Relaxed surfaces of AlGeCO3H3 (R-3)

Miller indices refer to the conventional cell with roughly a = 4.8 Å, c = 30.1 Å. A slab's termination, or an adsorbate's site, needn't be the most stable one. Unless it was free, the lattice is the bulk crystal's, which may come from another functional.

A (0001) slab (4 Al, 4 C, 4 Ge, 12 H and 12 O atoms), relaxed in r2SCAN+rVV10:
36
Lattice="4.8079 0 0 -2.404 4.1638 0 0 0 31.9079" pbc="T T F"
H 0.5 0.899 6.963
H -1.876 3.281 6.963
H 1.375 4.148 6.963
C 0 0 7.322
Ge 0 0 9.238
O 1.661 0 9.877
O -0.83 1.438 9.877
O 1.574 2.726 9.877
Al 2.404 1.388 10.921
Al 0 2.776 10.921
O 3.147 0 11.964
O 0.83 1.438 11.964
O -1.574 2.725 11.964
Ge 0 0 12.602
C 0 0 14.517
H 1.029 0.031 14.875
H 4.266 0.876 14.875
H 1.916 3.257 14.875
H 0.541 1.9 17.033
H -1.029 2.745 17.033
H 0.488 3.683 17.033
C 0 2.776 17.391
Ge 0 2.776 19.306
O 1.574 0.05 19.944
O 3.978 1.338 19.944
O 1.661 2.776 19.944
Al 0 0 20.987
Al 2.404 1.388 20.987
O 3.234 0.05 22.031
O 0.83 1.338 22.031
O 3.147 2.776 22.031
Ge 0 2.776 22.67
C 0 2.776 24.586
H -0.5 1.877 24.945
H 1.029 2.792 24.945
H -0.528 3.659 24.945

A (0001) slab (6 Al, 6 C, 6 Ge, 18 H and 18 O atoms), relaxed in r2SCAN+rVV10 with the first 18 atoms held:
54
Lattice="4.8079 0 0 -2.404 4.1638 0 0 0 41.9837" pbc="T T F"
H 0.538 1.9 17.036
H -1.028 2.747 17.036
H 0.489 3.68 17.036
C 0 2.776 17.395
Ge 0 2.776 19.31
O 1.574 0.05 19.949
O 3.978 1.338 19.949
O 1.66 2.776 19.949
Al 0 0 20.992
Al 2.404 1.388 20.992
O 3.234 0.05 22.035
O 0.83 1.338 22.035
O 3.148 2.776 22.035
Ge 0 2.776 22.674
C 0 2.776 24.589
H -0.489 1.872 24.948
H 1.028 2.804 24.948
H -0.538 3.651 24.948
H 0.5 0.899 6.963
H -1.876 3.281 6.963
H 1.375 4.148 6.963
C 0 0 7.322
Ge 0 0 9.238
O 1.661 0 9.877
O -0.83 1.438 9.877
O 1.574 2.726 9.877
Al 2.404 1.388 10.921
Al 0 2.776 10.921
O 3.147 0 11.964
O 0.83 1.438 11.964
O -1.574 2.725 11.964
Ge 0 0 12.602
C 0 0 14.517
H 1.029 0.031 14.875
H 4.266 0.876 14.875
H 1.916 3.257 14.875
H 2.945 0.512 27.109
H 1.375 1.357 27.109
H 2.892 2.295 27.109
C 2.404 1.388 27.466
Ge 2.404 1.388 29.382
O -0.743 1.388 30.02
O 1.574 2.826 30.02
O -0.83 4.113 30.02
Al 0 0 31.063
Al 0 2.776 31.063
O 0.743 1.388 32.107
O -1.574 2.826 32.107
O 0.83 4.114 32.107
Ge 2.404 1.388 32.745
C 2.404 1.388 34.662
H 1.904 0.489 35.02
H 3.433 1.404 35.02
H 1.876 2.271 35.02
